Relaxed structures from a DFT study of acetone adsorbed on Ru(0001), with a full layer of H in fcc hollows

They can include metastable forms and reference structures, such as a clean host or a free molecule. Learned potentials proposed many of the starting structures, and made any amorphous part.

A slab (C3H22ORu64), relaxed in r2SCAN+rVV10 with the first 32 atoms held:
90
Lattice="10.788 0 0 -5.394 9.3427 0 0 0 28" pbc="T T F"
Ru 0 1.557 5
Ru 2.697 1.557 5
Ru 5.394 1.557 5
Ru 8.091 1.557 5
Ru -1.349 3.893 5
Ru 1.349 3.893 5
Ru 4.045 3.893 5
Ru 6.743 3.893 5
Ru -2.697 6.229 5
Ru 0 6.229 5
Ru 2.697 6.229 5
Ru 5.394 6.229 5
Ru -4.045 8.564 5
Ru -1.349 8.564 5
Ru 1.349 8.564 5
Ru 4.045 8.564 5
Ru 1.349 0.779 7.126
Ru 4.045 0.779 7.126
Ru 6.743 0.779 7.126
Ru 9.44 0.779 7.126
Ru 0 3.114 7.126
Ru 2.697 3.114 7.126
Ru 5.394 3.114 7.126
Ru 8.091 3.114 7.126
Ru -1.349 5.45 7.126
Ru 1.349 5.45 7.126
Ru 4.045 5.45 7.126
Ru 6.743 5.45 7.126
Ru -2.697 7.786 7.126
Ru 0 7.786 7.126
Ru 2.697 7.786 7.126
Ru 5.394 7.786 7.126
Ru 0.006 1.554 9.234
Ru 2.702 1.554 9.235
Ru 5.399 1.555 9.231
Ru 8.096 1.555 9.23
Ru -1.344 3.89 9.23
Ru 1.354 3.89 9.232
Ru 4.051 3.89 9.231
Ru 6.748 3.89 9.234
Ru -2.693 6.226 9.231
Ru 0.005 6.226 9.232
Ru 2.702 6.226 9.231
Ru 5.4 6.225 9.231
Ru -4.04 8.562 9.235
Ru -1.343 8.561 9.234
Ru 1.353 8.562 9.232
Ru 4.05 8.561 9.232
Ru 1.358 0.773 11.337
Ru 4.051 0.774 11.338
Ru 6.749 0.775 11.337
Ru 9.448 0.773 11.336
Ru 0.009 3.109 11.336
Ru 2.706 3.11 11.338
Ru 5.4 3.109 11.338
Ru 8.099 3.11 11.337
Ru -1.342 5.446 11.336
Ru 1.357 5.446 11.337
Ru 4.053 5.445 11.336
Ru 6.75 5.447 11.337
Ru -2.69 7.783 11.338
Ru 0.007 7.782 11.337
Ru 2.704 7.78 11.337
Ru 5.403 7.78 11.337
H -1.336 2.328 12.37
H 4.05 2.329 12.376
H 6.755 2.33 12.375
H 1.361 2.353 12.362
H -2.686 4.664 12.374
H 0.011 4.669 12.37
H 2.707 4.666 12.373
H 5.404 4.666 12.372
H -4.037 7.007 12.376
H -1.337 6.999 12.373
H 1.36 7 12.374
H 4.055 7.001 12.373
H -2.668 9.326 12.37
H 0.013 9.337 12.373
H 2.704 9.334 12.369
H 5.385 9.322 12.361
O 1.405 0.724 14.691
H 9.103 1.014 14.677
H -0.376 3.257 14.669
H 4.608 8.86 15.049
C 0.403 1.302 15.058
H 1.361 3.22 15.079
C 9.894 0.573 15.291
C 0.387 2.788 15.298
H 9.582 0.688 16.332
H 0.108 2.998 16.334

A slab (C3H22ORu64), relaxed in r2SCAN+rVV10 with the first 32 atoms held:
90
Lattice="10.788 0 0 -5.394 9.3427 0 0 0 28" pbc="T T F"
Ru 0 1.557 5
Ru 2.697 1.557 5
Ru 5.394 1.557 5
Ru 8.091 1.557 5
Ru -1.349 3.893 5
Ru 1.349 3.893 5
Ru 4.045 3.893 5
Ru 6.743 3.893 5
Ru -2.697 6.229 5
Ru 0 6.229 5
Ru 2.697 6.229 5
Ru 5.394 6.229 5
Ru -4.045 8.564 5
Ru -1.349 8.564 5
Ru 1.349 8.564 5
Ru 4.045 8.564 5
Ru 1.349 0.779 7.126
Ru 4.045 0.779 7.126
Ru 6.743 0.779 7.126
Ru 9.44 0.779 7.126
Ru 0 3.114 7.126
Ru 2.697 3.114 7.126
Ru 5.394 3.114 7.126
Ru 8.091 3.114 7.126
Ru -1.349 5.45 7.126
Ru 1.349 5.45 7.126
Ru 4.045 5.45 7.126
Ru 6.743 5.45 7.126
Ru -2.697 7.786 7.126
Ru 0 7.786 7.126
Ru 2.697 7.786 7.126
Ru 5.394 7.786 7.126
Ru 0.006 1.554 9.234
Ru 2.702 1.554 9.235
Ru 5.399 1.555 9.231
Ru 8.096 1.555 9.23
Ru -1.344 3.89 9.23
Ru 1.354 3.89 9.232
Ru 4.051 3.89 9.231
Ru 6.748 3.89 9.234
Ru -2.693 6.226 9.231
Ru 0.005 6.226 9.232
Ru 2.703 6.226 9.231
Ru 5.4 6.225 9.231
Ru -4.04 8.562 9.235
Ru -1.343 8.562 9.234
Ru 1.354 8.562 9.232
Ru 4.05 8.561 9.232
Ru 1.358 0.773 11.336
Ru 4.052 0.774 11.338
Ru 6.749 0.775 11.337
Ru 9.448 0.774 11.337
Ru 0.009 3.11 11.336
Ru 2.706 3.11 11.337
Ru 5.4 3.109 11.338
Ru 8.099 3.11 11.338
Ru -1.342 5.446 11.337
Ru 1.357 5.447 11.337
Ru 4.053 5.446 11.336
Ru 6.75 5.448 11.338
Ru -2.69 7.783 11.338
Ru 0.007 7.782 11.337
Ru 2.704 7.78 11.337
Ru 5.403 7.781 11.337
H -1.335 2.329 12.37
H 4.049 2.329 12.377
H 6.755 2.331 12.375
H 1.361 2.354 12.361
H -2.686 4.664 12.375
H 0.011 4.67 12.37
H 2.707 4.666 12.373
H 5.404 4.666 12.373
H -4.037 7.007 12.376
H -1.337 6.999 12.373
H 1.36 7 12.374
H 4.056 7.001 12.373
H -2.668 9.326 12.37
H 0.012 9.337 12.373
H 2.704 9.334 12.37
H 5.385 9.323 12.362
O 1.452 0.75 14.687
H 9.159 1.004 14.658
H -0.356 3.273 14.678
H 1.391 3.25 15.044
C 0.449 1.324 15.057
H 4.671 8.872 15.091
C 9.944 0.59 15.298
C 0.426 2.812 15.289
H 9.615 0.737 16.33
H 0.173 3.024 16.332

A slab (C3H22ORu64), relaxed in r2SCAN+rVV10 with the first 32 atoms held:
90
Lattice="10.788 0 0 -5.394 9.3427 0 0 0 28" pbc="T T F"
Ru 0 1.557 5
Ru 2.697 1.557 5
Ru 5.394 1.557 5
Ru 8.091 1.557 5
Ru -1.349 3.893 5
Ru 1.349 3.893 5
Ru 4.045 3.893 5
Ru 6.743 3.893 5
Ru -2.697 6.229 5
Ru 0 6.229 5
Ru 2.697 6.229 5
Ru 5.394 6.229 5
Ru -4.045 8.564 5
Ru -1.349 8.564 5
Ru 1.349 8.564 5
Ru 4.045 8.564 5
Ru 1.349 0.779 7.126
Ru 4.045 0.779 7.126
Ru 6.743 0.779 7.126
Ru 9.44 0.779 7.126
Ru 0 3.114 7.126
Ru 2.697 3.114 7.126
Ru 5.394 3.114 7.126
Ru 8.091 3.114 7.126
Ru -1.349 5.45 7.126
Ru 1.349 5.45 7.126
Ru 4.045 5.45 7.126
Ru 6.743 5.45 7.126
Ru -2.697 7.786 7.126
Ru 0 7.786 7.126
Ru 2.697 7.786 7.126
Ru 5.394 7.786 7.126
Ru 0.006 1.554 9.233
Ru 2.702 1.555 9.234
Ru 5.399 1.555 9.232
Ru 8.096 1.555 9.231
Ru -1.344 3.89 9.231
Ru 1.353 3.89 9.233
Ru 4.051 3.89 9.232
Ru 6.747 3.89 9.233
Ru -2.692 6.225 9.231
Ru 0.005 6.226 9.232
Ru 2.702 6.226 9.232
Ru 5.4 6.225 9.23
Ru -4.04 8.562 9.234
Ru -1.343 8.561 9.233
Ru 1.353 8.562 9.232
Ru 4.05 8.561 9.232
Ru 1.359 0.776 11.335
Ru 4.052 0.775 11.337
Ru 6.749 0.775 11.337
Ru 9.447 0.775 11.336
Ru 0.01 3.11 11.338
Ru 2.704 3.109 11.337
Ru 5.4 3.109 11.338
Ru 8.098 3.11 11.337
Ru -1.341 5.446 11.337
Ru 1.356 5.445 11.337
Ru 4.053 5.444 11.337
Ru 6.75 5.445 11.337
Ru -2.688 7.784 11.338
Ru 0.007 7.782 11.337
Ru 2.704 7.781 11.337
Ru 5.402 7.78 11.336
H -1.336 2.33 12.369
H 1.355 2.348 12.369
H 4.052 2.328 12.376
H 6.753 2.33 12.374
H -2.688 4.665 12.374
H 0.01 4.664 12.374
H 2.709 4.668 12.373
H 5.404 4.666 12.374
H -4.034 7.004 12.37
H -1.339 7.002 12.374
H 1.36 7.002 12.373
H 4.055 7 12.373
H -2.673 9.324 12.368
H 0.013 9.337 12.373
H 2.707 9.337 12.373
H 5.392 9.33 12.359
H 9.545 0.826 14.675
O 1.861 0.995 14.706
H 5.376 7.877 14.662
H -0.284 2.287 15.041
C 0.833 0.458 15.063
H -3.68 7.846 15.092
C -0.435 1.238 15.288
C -4.639 8.315 15.301
H 10.035 1.142 16.329
H 5.852 8.116 16.334

A slab (C3H22ORu64), relaxed in r2SCAN+rVV10 with the first 32 atoms held:
90
Lattice="10.788 0 0 -5.394 9.3427 0 0 0 28" pbc="T T F"
Ru 0 1.557 5
Ru 2.697 1.557 5
Ru 5.394 1.557 5
Ru 8.091 1.557 5
Ru -1.349 3.893 5
Ru 1.349 3.893 5
Ru 4.045 3.893 5
Ru 6.743 3.893 5
Ru -2.697 6.229 5
Ru 0 6.229 5
Ru 2.697 6.229 5
Ru 5.394 6.229 5
Ru -4.045 8.564 5
Ru -1.349 8.564 5
Ru 1.349 8.564 5
Ru 4.045 8.564 5
Ru 1.349 0.779 7.126
Ru 4.045 0.779 7.126
Ru 6.743 0.779 7.126
Ru 9.44 0.779 7.126
Ru 0 3.114 7.126
Ru 2.697 3.114 7.126
Ru 5.394 3.114 7.126
Ru 8.091 3.114 7.126
Ru -1.349 5.45 7.126
Ru 1.349 5.45 7.126
Ru 4.045 5.45 7.126
Ru 6.743 5.45 7.126
Ru -2.697 7.786 7.126
Ru 0 7.786 7.126
Ru 2.697 7.786 7.126
Ru 5.394 7.786 7.126
Ru 0.005 1.554 9.234
Ru 2.702 1.554 9.235
Ru 5.399 1.555 9.231
Ru 8.096 1.555 9.23
Ru -1.344 3.89 9.23
Ru 1.354 3.89 9.232
Ru 4.051 3.89 9.231
Ru 6.748 3.89 9.234
Ru -2.693 6.226 9.231
Ru 0.005 6.226 9.232
Ru 2.702 6.226 9.231
Ru 5.4 6.225 9.231
Ru -4.04 8.562 9.235
Ru -1.343 8.562 9.234
Ru 1.353 8.562 9.232
Ru 4.05 8.561 9.232
Ru 1.358 0.773 11.337
Ru 4.051 0.774 11.339
Ru 6.749 0.775 11.337
Ru 9.448 0.773 11.336
Ru 0.009 3.11 11.336
Ru 2.705 3.11 11.338
Ru 5.4 3.109 11.338
Ru 8.098 3.11 11.337
Ru -1.342 5.446 11.336
Ru 1.357 5.447 11.337
Ru 4.053 5.446 11.336
Ru 6.75 5.447 11.338
Ru -2.69 7.783 11.339
Ru 0.007 7.782 11.337
Ru 2.704 7.78 11.337
Ru 5.402 7.781 11.338
H -1.336 2.328 12.369
H 4.05 2.329 12.376
H 6.755 2.33 12.375
H 1.361 2.356 12.362
H -2.686 4.663 12.375
H 0.011 4.67 12.369
H 2.707 4.666 12.373
H 5.403 4.666 12.373
H -4.037 7.007 12.376
H -1.337 6.999 12.373
H 1.36 7 12.374
H 4.055 7.001 12.373
H -2.669 9.327 12.371
H 0.012 9.337 12.373
H 2.704 9.334 12.368
H 5.383 9.322 12.362
O 1.336 0.825 14.685
H 9.034 1.015 14.661
H -0.534 3.306 14.683
H 1.215 3.324 15.04
C 0.319 1.375 15.053
H 4.58 8.898 15.073
C 9.832 0.611 15.292
C 0.262 2.862 15.288
H 9.505 0.74 16.327
H 0.01 3.064 16.333

A slab (C3H22ORu64), relaxed in r2SCAN+rVV10 with the first 32 atoms held:
90
Lattice="10.788 0 0 -5.394 9.3427 0 0 0 28" pbc="T T F"
Ru 0 1.557 5
Ru 2.697 1.557 5
Ru 5.394 1.557 5
Ru 8.091 1.557 5
Ru -1.349 3.893 5
Ru 1.349 3.893 5
Ru 4.045 3.893 5
Ru 6.743 3.893 5
Ru -2.697 6.229 5
Ru 0 6.229 5
Ru 2.697 6.229 5
Ru 5.394 6.229 5
Ru -4.045 8.564 5
Ru -1.349 8.564 5
Ru 1.349 8.564 5
Ru 4.045 8.564 5
Ru 1.349 0.779 7.126
Ru 4.045 0.779 7.126
Ru 6.743 0.779 7.126
Ru 9.44 0.779 7.126
Ru 0 3.114 7.126
Ru 2.697 3.114 7.126
Ru 5.394 3.114 7.126
Ru 8.091 3.114 7.126
Ru -1.349 5.45 7.126
Ru 1.349 5.45 7.126
Ru 4.045 5.45 7.126
Ru 6.743 5.45 7.126
Ru -2.697 7.786 7.126
Ru 0 7.786 7.126
Ru 2.697 7.786 7.126
Ru 5.394 7.786 7.126
Ru 0.001 1.551 9.221
Ru 2.704 1.553 9.22
Ru 5.395 1.555 9.233
Ru 8.099 1.558 9.231
Ru 1.354 3.896 9.218
Ru 6.747 3.888 9.227
Ru -2.69 6.227 9.23
Ru 0.003 6.22 9.232
Ru 2.702 6.221 9.233
Ru 5.394 6.228 9.231
Ru -1.347 8.563 9.233
Ru 1.352 8.562 9.229
Ru 4.054 8.563 9.233
Ru -1.348 3.893 9.253
Ru 4.049 3.894 9.254
Ru -4.044 8.565 9.262
Ru 4.071 0.759 11.326
Ru 6.747 0.779 11.334
Ru 9.42 0.757 11.331
Ru 2.661 3.092 11.349
Ru 5.419 3.109 11.335
Ru 8.083 3.111 11.339
Ru 6.748 5.444 11.327
Ru -1.346 5.455 11.342
Ru 1.355 5.473 11.337
Ru 4.055 5.46 11.343
Ru -2.679 7.769 11.341
Ru -0.001 7.781 11.333
Ru 2.711 7.778 11.336
Ru 5.386 7.769 11.342
Ru 1.356 0.811 11.359
Ru 0.05 3.086 11.353
H 4.073 2.333 12.318
H 9.429 2.339 12.326
H 0.002 4.685 12.348
H -2.681 9.318 12.349
H 5.386 9.323 12.342
H 6.75 2.326 12.391
H -2.683 4.663 12.376
H 2.703 4.69 12.352
H 5.395 4.658 12.373
H -4.035 7.009 12.37
H -1.336 7.003 12.391
H 1.357 7 12.374
H 4.051 7.002 12.397
H 0.008 9.341 12.376
H 2.706 9.337 12.378
O 1.357 2.365 12.869
C 1.336 2.527 14.311
H -0.721 1.877 14.455
H 3.461 2.89 14.467
H 1.096 3.587 14.47
H 2.992 1.188 14.635
H 0.478 0.595 14.71
C 0.251 1.648 14.892
C 2.706 2.216 14.872
H 0.192 1.809 15.97
H 2.686 2.328 15.957

A slab (C3H22ORu64), relaxed in rev-vdW-DF2 with the first 32 atoms held:
90
Lattice="10.8452 0 0 -5.4226 9.3922 0 0 0 28.1484" pbc="T T F"
Ru 0 1.565 5.027
Ru 2.711 1.565 5.027
Ru 5.423 1.565 5.027
Ru 8.134 1.565 5.027
Ru -1.356 3.914 5.027
Ru 1.356 3.914 5.027
Ru 4.066 3.914 5.027
Ru 6.779 3.914 5.027
Ru -2.711 6.262 5.027
Ru 0 6.262 5.027
Ru 2.711 6.262 5.027
Ru 5.423 6.262 5.027
Ru -4.066 8.609 5.027
Ru -1.356 8.609 5.027
Ru 1.356 8.609 5.027
Ru 4.066 8.609 5.027
Ru 1.356 0.783 7.164
Ru 4.066 0.783 7.164
Ru 6.779 0.783 7.164
Ru 9.49 0.783 7.164
Ru 0 3.131 7.164
Ru 2.711 3.131 7.164
Ru 5.423 3.131 7.164
Ru 8.134 3.131 7.164
Ru -1.356 5.479 7.164
Ru 1.356 5.479 7.164
Ru 4.066 5.479 7.164
Ru 6.779 5.479 7.164
Ru -2.711 7.827 7.164
Ru 0 7.827 7.164
Ru 2.711 7.827 7.164
Ru 5.423 7.827 7.164
Ru 0.006 1.562 9.281
Ru 2.716 1.562 9.282
Ru 5.428 1.563 9.28
Ru 8.139 1.563 9.279
Ru -1.351 3.911 9.279
Ru 1.361 3.911 9.28
Ru 4.073 3.91 9.28
Ru 6.783 3.911 9.282
Ru -2.707 6.259 9.28
Ru 0.005 6.259 9.281
Ru 2.717 6.259 9.28
Ru 5.428 6.258 9.28
Ru -4.062 8.607 9.282
Ru -1.35 8.607 9.282
Ru 1.361 8.607 9.281
Ru 4.072 8.607 9.28
Ru 1.364 0.778 11.394
Ru 4.072 0.778 11.397
Ru 6.784 0.779 11.396
Ru 9.498 0.778 11.394
Ru 0.008 3.127 11.394
Ru 2.719 3.127 11.396
Ru 5.428 3.126 11.396
Ru 8.14 3.127 11.396
Ru -1.35 5.476 11.396
Ru 1.363 5.476 11.395
Ru 4.074 5.475 11.396
Ru 6.785 5.477 11.396
Ru -2.705 7.825 11.397
Ru 0.006 7.823 11.396
Ru 2.718 7.822 11.395
Ru 5.43 7.823 11.396
H -1.343 2.342 12.437
H 4.071 2.342 12.443
H 6.789 2.343 12.442
H 1.367 2.358 12.432
H -2.702 4.69 12.442
H 0.01 4.693 12.437
H 2.72 4.691 12.441
H 5.431 4.691 12.44
H -4.059 7.043 12.443
H -1.346 7.038 12.441
H 1.366 7.038 12.441
H 4.076 7.04 12.441
H -2.692 9.381 12.441
H 0.011 9.387 12.441
H 2.72 9.386 12.438
H 5.419 9.378 12.432
H 9.148 1.049 14.787
H -0.354 3.319 14.773
O 1.399 0.757 14.881
C 0.389 1.351 15.229
H 1.376 3.267 15.255
H 4.616 8.951 15.253
C 0.382 2.847 15.446
C 9.924 0.631 15.451
H 9.573 0.788 16.483
H 0.065 3.083 16.474

A slab (C3H22ORu64), relaxed in vdW-DF2 with the first 32 atoms held:
90
Lattice="11.1785 0 0 -5.5893 9.6809 0 0 0 29.0136" pbc="T T F"
Ru 0 1.613 5.181
Ru 2.795 1.613 5.181
Ru 5.589 1.613 5.181
Ru 8.384 1.613 5.181
Ru -1.398 4.034 5.181
Ru 1.398 4.034 5.181
Ru 4.191 4.034 5.181
Ru 6.987 4.034 5.181
Ru -2.795 6.455 5.181
Ru 0 6.455 5.181
Ru 2.795 6.455 5.181
Ru 5.589 6.455 5.181
Ru -4.191 8.874 5.181
Ru -1.398 8.874 5.181
Ru 1.398 8.874 5.181
Ru 4.191 8.874 5.181
Ru 1.398 0.807 7.384
Ru 4.191 0.807 7.384
Ru 6.987 0.807 7.384
Ru 9.782 0.807 7.384
Ru 0 3.227 7.384
Ru 2.795 3.227 7.384
Ru 5.589 3.227 7.384
Ru 8.384 3.227 7.384
Ru -1.398 5.647 7.384
Ru 1.398 5.647 7.384
Ru 4.191 5.647 7.384
Ru 6.987 5.647 7.384
Ru -2.795 8.068 7.384
Ru 0 8.068 7.384
Ru 2.795 8.068 7.384
Ru 5.589 8.068 7.384
Ru 0.006 1.61 9.566
Ru 2.8 1.61 9.568
Ru 5.595 1.611 9.566
Ru 8.389 1.611 9.564
Ru -1.393 4.031 9.563
Ru 1.403 4.031 9.565
Ru 4.198 4.03 9.565
Ru 6.992 4.031 9.567
Ru -2.79 6.451 9.566
Ru 0.005 6.451 9.566
Ru 2.8 6.451 9.566
Ru 5.595 6.45 9.565
Ru -4.186 8.871 9.568
Ru -1.392 8.871 9.568
Ru 1.403 8.871 9.566
Ru 4.197 8.871 9.565
Ru 1.406 0.802 11.744
Ru 4.196 0.803 11.748
Ru 6.992 0.804 11.747
Ru 9.788 0.802 11.744
Ru 0.007 3.224 11.743
Ru 2.802 3.223 11.747
Ru 5.594 3.223 11.747
Ru 8.39 3.224 11.746
Ru -1.392 5.644 11.746
Ru 1.404 5.644 11.747
Ru 4.198 5.644 11.747
Ru 6.993 5.646 11.747
Ru -2.789 8.066 11.748
Ru 0.006 8.064 11.747
Ru 2.801 8.063 11.747
Ru 5.596 8.063 11.747
H -1.387 2.415 12.767
H 1.403 2.434 12.758
H 4.194 2.416 12.772
H 6.995 2.417 12.77
H -2.788 4.835 12.77
H 0.007 4.837 12.768
H 2.8 4.837 12.77
H 5.595 4.837 12.769
H -4.188 7.261 12.772
H -1.391 7.256 12.769
H 1.405 7.256 12.77
H 4.198 7.258 12.77
H -2.778 9.672 12.768
H 0.008 9.678 12.769
H 2.801 9.677 12.768
H 5.581 9.669 12.759
H 9.436 1.059 15.238
H -0.509 3.409 15.241
O 1.375 0.925 15.316
C 0.336 1.467 15.667
H 1.216 3.439 15.695
H 4.808 9.301 15.676
C 10.23 0.675 15.887
C 0.253 2.973 15.895
H 9.884 0.796 16.918
H -0.054 3.182 16.924

A slab (C3H22ORu64), relaxed in rev-vdW-DF2 with the first 32 atoms held:
90
Lattice="10.8452 0 0 -5.4226 9.3922 0 0 0 28.1484" pbc="T T F"
Ru 0 1.565 5.027
Ru 2.711 1.565 5.027
Ru 5.423 1.565 5.027
Ru 8.134 1.565 5.027
Ru -1.356 3.914 5.027
Ru 1.356 3.914 5.027
Ru 4.066 3.914 5.027
Ru 6.779 3.914 5.027
Ru -2.711 6.262 5.027
Ru 0 6.262 5.027
Ru 2.711 6.262 5.027
Ru 5.423 6.262 5.027
Ru -4.066 8.609 5.027
Ru -1.356 8.609 5.027
Ru 1.356 8.609 5.027
Ru 4.066 8.609 5.027
Ru 1.356 0.783 7.164
Ru 4.066 0.783 7.164
Ru 6.779 0.783 7.164
Ru 9.49 0.783 7.164
Ru 0 3.131 7.164
Ru 2.711 3.131 7.164
Ru 5.423 3.131 7.164
Ru 8.134 3.131 7.164
Ru -1.356 5.479 7.164
Ru 1.356 5.479 7.164
Ru 4.066 5.479 7.164
Ru 6.779 5.479 7.164
Ru -2.711 7.827 7.164
Ru 0 7.827 7.164
Ru 2.711 7.827 7.164
Ru 5.423 7.827 7.164
Ru 0.002 1.559 9.269
Ru 2.718 1.561 9.269
Ru 5.424 1.564 9.281
Ru 8.141 1.566 9.279
Ru -1.353 3.913 9.303
Ru 1.361 3.917 9.267
Ru 4.069 3.913 9.304
Ru 6.783 3.909 9.275
Ru -2.705 6.26 9.278
Ru 0.003 6.254 9.28
Ru 2.717 6.255 9.281
Ru 5.423 6.261 9.279
Ru -4.065 8.612 9.311
Ru -1.354 8.608 9.281
Ru 1.359 8.607 9.277
Ru 4.075 8.607 9.28
Ru 1.361 0.812 11.416
Ru 4.091 0.765 11.384
Ru 6.782 0.784 11.393
Ru 9.471 0.762 11.387
Ru 0.047 3.106 11.408
Ru 2.677 3.11 11.406
Ru 5.446 3.126 11.394
Ru 8.125 3.127 11.397
Ru -1.353 5.483 11.402
Ru 1.361 5.501 11.394
Ru 4.075 5.488 11.401
Ru 6.784 5.474 11.387
Ru -2.694 7.812 11.4
Ru -0.001 7.823 11.392
Ru 2.724 7.82 11.395
Ru 5.415 7.813 11.401
H 4.094 2.346 12.389
H 9.476 2.348 12.394
H -2.699 4.688 12.444
H 0.002 4.714 12.419
H 2.717 4.718 12.422
H 5.423 4.684 12.44
H -4.057 7.046 12.437
H 1.364 7.039 12.441
H -2.693 9.369 12.418
H 0.007 9.39 12.443
H 2.718 9.387 12.444
H 5.411 9.372 12.414
H 6.785 2.339 12.458
H -1.344 7.041 12.458
H 4.072 7.04 12.463
O 1.362 2.379 12.934
C 1.348 2.55 14.384
H -0.774 2.099 14.536
H 3.508 2.725 14.546
H 1.2 3.635 14.535
H 2.883 1.062 14.738
H 0.303 0.696 14.786
C 0.182 1.775 14.969
C 2.687 2.123 14.957
H 2.673 2.255 16.049
H 0.143 1.941 16.056

A slab (C3H22ORu64), relaxed in vdW-DF2 with the first 32 atoms held:
90
Lattice="11.1785 0 0 -5.5893 9.6809 0 0 0 29.0136" pbc="T T F"
Ru 0 1.613 5.181
Ru 2.795 1.613 5.181
Ru 5.589 1.613 5.181
Ru 8.384 1.613 5.181
Ru -1.398 4.034 5.181
Ru 1.398 4.034 5.181
Ru 4.191 4.034 5.181
Ru 6.987 4.034 5.181
Ru -2.795 6.455 5.181
Ru 0 6.455 5.181
Ru 2.795 6.455 5.181
Ru 5.589 6.455 5.181
Ru -4.191 8.874 5.181
Ru -1.398 8.874 5.181
Ru 1.398 8.874 5.181
Ru 4.191 8.874 5.181
Ru 1.398 0.807 7.384
Ru 4.191 0.807 7.384
Ru 6.987 0.807 7.384
Ru 9.782 0.807 7.384
Ru 0 3.227 7.384
Ru 2.795 3.227 7.384
Ru 5.589 3.227 7.384
Ru 8.384 3.227 7.384
Ru -1.398 5.647 7.384
Ru 1.398 5.647 7.384
Ru 4.191 5.647 7.384
Ru 6.987 5.647 7.384
Ru -2.795 8.068 7.384
Ru 0 8.068 7.384
Ru 2.795 8.068 7.384
Ru 5.589 8.068 7.384
Ru 1.403 4.037 9.549
Ru 0.002 1.607 9.551
Ru 2.802 1.608 9.551
Ru 5.591 1.611 9.566
Ru 8.392 1.614 9.564
Ru -1.394 4.032 9.593
Ru 4.193 4.032 9.594
Ru 6.992 4.028 9.558
Ru 0.003 6.446 9.565
Ru 2.8 6.447 9.567
Ru -2.787 6.452 9.561
Ru 5.589 6.454 9.563
Ru -4.19 8.877 9.601
Ru -1.395 8.873 9.566
Ru 1.401 8.872 9.563
Ru 4.2 8.872 9.566
Ru 4.221 0.786 11.73
Ru 6.99 0.81 11.745
Ru 9.758 0.783 11.735
Ru 5.619 3.221 11.746
Ru 8.367 3.223 11.747
Ru 6.991 5.642 11.735
Ru 1.402 5.674 11.742
Ru -0.003 8.062 11.744
Ru 2.81 8.059 11.746
Ru 1.401 0.838 11.767
Ru 0.054 3.2 11.76
Ru 2.755 3.205 11.758
Ru -1.398 5.658 11.753
Ru 4.201 5.66 11.753
Ru -2.773 8.047 11.751
Ru 5.578 8.051 11.752
H 4.214 2.431 12.712
H 9.766 2.43 12.711
H -0.009 4.853 12.74
H 2.805 4.857 12.744
H -2.788 9.655 12.736
H 5.582 9.66 12.741
H 6.991 2.409 12.797
H -2.783 4.834 12.77
H 5.586 4.829 12.767
H -4.185 7.265 12.764
H -1.387 7.26 12.796
H 1.403 7.258 12.771
H 4.192 7.258 12.8
H 0.005 9.68 12.774
H 2.799 9.678 12.774
O 1.403 2.453 13.336
C 1.407 2.623 14.81
H 3.569 2.409 14.973
H -0.763 2.547 14.977
H 1.441 3.708 14.963
H 2.667 0.896 15.196
H 0.039 0.979 15.19
C 2.663 1.971 15.394
C 0.114 2.05 15.393
H 2.678 2.124 16.476
H 0.111 2.197 16.476
